Relaxed structures: Pm-3m LiTl(100) on Pnma NiSi(001)

3 cells of LiTl(100) on 2 of NiSi(001), with [010] along [010]; the film is strained by −0.7% and −2.9% in the plane and +2.3% along its normal. The learned potential PET-MAD placed the film on the substrate, for up to three pairs of terminations. DFT then relaxed up to 6 Å on each side of the interface, with the rest of the substrate held and the rest of the film rigid, and the same atoms of each slab alone.

The interface (12 Li, 20 Ni, 20 Si and 12 Tl atoms), relaxed in r2SCAN+rVV10:
64
Lattice="3.3285 0 0 0 10.218 0 0 0 40.32" pbc="T T F"
Si 2.498 0.936 6.919
Si 2.498 6.045 6.919
Ni 0.832 2.421 7.336
Ni 0.832 7.53 7.336
Ni 0.833 5.022 7.998
Ni 0.833 10.131 7.998
Si 2.496 3.463 8.474
Si 2.496 8.572 8.474
Si 0.832 1.612 9.491
Si 0.832 6.721 9.491
Ni 2.496 0.024 10.046
Ni 2.496 5.133 10.046
Ni 2.496 2.599 10.707
Ni 2.496 7.708 10.707
Si 0.833 4.193 11.303
Si 0.833 9.302 11.303
Si 2.496 0.914 12.218
Si 2.496 6.023 12.218
Ni 0.832 2.513 12.806
Ni 0.832 7.622 12.806
Ni 0.832 5.068 13.489
Ni 0.832 10.177 13.489
Si 2.496 3.469 14.077
Si 2.496 8.578 14.077
Si 0.832 1.631 15.019
Si 0.829 6.741 15.014
Ni 2.499 0.034 15.605
Ni 2.494 5.151 15.591
Ni 2.494 2.591 16.255
Ni 2.492 7.7 16.251
Si 0.827 4.182 16.868
Si 0.835 9.271 16.879
Si 2.494 0.958 17.829
Si 2.49 6.071 17.821
Ni 0.822 2.518 18.398
Ni 0.829 7.634 18.438
Ni 0.824 5.046 18.964
Ni 0.836 10.152 18.963
Si 2.479 3.628 19.588
Si 2.498 8.747 19.67
Li 2.547 1.215 20.499
Li 2.521 6.33 20.485
Li 0.767 3.883 21.501
Tl 1.448 8.96 22.258
Tl 2.34 2.199 23.177
Tl 2.305 5.651 23.249
Li 0.63 0.347 24.709
Li 0.618 7.504 24.789
Li 0.637 3.881 24.921
Tl 2.288 2.218 26.602
Tl 2.288 5.624 26.602
Tl 2.288 9.03 26.602
Li 0.624 0.515 28.357
Li 0.624 3.921 28.357
Li 0.624 7.327 28.357
Tl 2.284 2.214 30.095
Tl 2.284 5.62 30.095
Tl 2.284 9.026 30.095
Li 0.625 0.512 31.701
Li 0.625 3.918 31.701
Li 0.625 7.324 31.701
Tl 2.288 2.21 33.606
Tl 2.288 5.616 33.606
Tl 2.288 9.022 33.606

The strained slab of Pm-3m LiTl(100) alone (12 Li and 12 Tl atoms), relaxed in r2SCAN+rVV10:
24
Lattice="3.3285 0 0 0 10.218 0 0 0 25.6" pbc="T T F"
Li 0.607 0.539 6.504
Li 0.607 3.946 6.504
Li 0.607 7.352 6.506
Tl 2.272 2.243 8.157
Tl 2.272 5.649 8.159
Tl 2.272 9.055 8.159
Li 0.608 0.541 9.992
Li 0.608 3.945 9.992
Li 0.608 7.351 9.992
Tl 2.273 2.242 11.787
Tl 2.273 5.648 11.787
Tl 2.273 9.054 11.787
Li 0.609 0.539 13.542
Li 0.609 3.945 13.542
Li 0.609 7.351 13.542
Tl 2.269 2.239 15.28
Tl 2.269 5.645 15.28
Tl 2.269 9.051 15.28
Li 0.611 0.537 16.886
Li 0.611 3.943 16.886
Li 0.611 7.349 16.886
Tl 2.273 2.234 18.79
Tl 2.273 5.64 18.79
Tl 2.273 9.046 18.79

The interface (12 Li, 20 Ni, 20 Si and 12 Tl atoms), relaxed in r2SCAN+rVV10:
64
Lattice="3.3285 0 0 0 10.218 0 0 0 40.32" pbc="T T F"
Si 2.498 0.936 6.877
Si 2.498 6.045 6.877
Ni 0.832 2.421 7.294
Ni 0.832 7.53 7.294
Ni 0.833 5.022 7.956
Ni 0.833 10.131 7.956
Si 2.496 3.463 8.431
Si 2.496 8.572 8.431
Si 0.832 1.612 9.448
Si 0.832 6.721 9.448
Ni 2.496 0.024 10.004
Ni 2.496 5.133 10.004
Ni 2.496 2.599 10.664
Ni 2.496 7.708 10.664
Si 0.833 4.193 11.261
Si 0.833 9.302 11.261
Si 2.496 0.914 12.175
Si 2.496 6.023 12.175
Ni 0.832 2.513 12.764
Ni 0.832 7.622 12.764
Ni 0.832 5.068 13.447
Ni 0.832 10.177 13.447
Si 2.496 3.469 14.035
Si 2.496 8.578 14.035
Si 0.831 1.639 14.968
Si 0.831 6.744 14.972
Ni 2.496 0.034 15.551
Ni 2.495 5.156 15.569
Ni 2.495 2.593 16.197
Ni 2.495 7.688 16.229
Si 0.831 4.199 16.823
Si 0.831 9.278 16.816
Si 2.494 0.943 17.767
Si 2.494 6.048 17.825
Ni 0.83 2.495 18.264
Ni 0.83 7.64 18.373
Ni 0.831 10.148 18.921
Ni 0.829 5.015 19.006
Si 2.493 3.485 19.43
Si 2.494 8.729 19.622
Tl 0.823 6.864 21.134
Tl 0.795 0.577 21.455
Tl 0.819 3.792 21.72
Li 2.478 8.661 22.931
Li 2.473 2.036 23.363
Li 2.476 5.564 23.42
Tl 0.807 0.276 25.039
Tl 0.809 3.761 25.211
Tl 0.811 7.229 25.154
Li 2.475 2.052 26.953
Li 2.475 5.458 26.953
Li 2.475 8.864 26.953
Tl 0.811 0.349 28.708
Tl 0.811 3.755 28.708
Tl 0.811 7.161 28.708
Li 2.474 2.054 30.419
Li 2.474 5.46 30.419
Li 2.474 8.866 30.419
Tl 0.805 0.35 32.157
Tl 0.805 3.756 32.157
Tl 0.805 7.162 32.157
Li 2.467 2.051 33.683
Li 2.467 5.457 33.683
Li 2.467 8.864 33.683

The strained slab of Pm-3m LiTl(100) alone (12 Li and 12 Tl atoms), relaxed in r2SCAN+rVV10:
24
Lattice="3.3285 0 0 0 10.218 0 0 0 25.6" pbc="T T F"
Tl 0.816 0.376 6.586
Tl 0.814 3.783 6.587
Tl 0.813 7.187 6.587
Li 2.479 2.079 8.485
Li 2.479 5.485 8.489
Li 2.479 8.891 8.486
Tl 0.815 0.376 10.224
Tl 0.815 3.781 10.224
Tl 0.816 7.189 10.225
Li 2.481 2.08 12.067
Li 2.481 5.486 12.067
Li 2.481 8.892 12.067
Tl 0.816 0.377 13.822
Tl 0.816 3.783 13.822
Tl 0.816 7.189 13.822
Li 2.479 2.083 15.534
Li 2.479 5.489 15.534
Li 2.479 8.895 15.534
Tl 0.81 0.378 17.271
Tl 0.81 3.784 17.271
Tl 0.81 7.19 17.271
Li 2.472 2.08 18.797
Li 2.472 5.486 18.797
Li 2.472 8.892 18.797
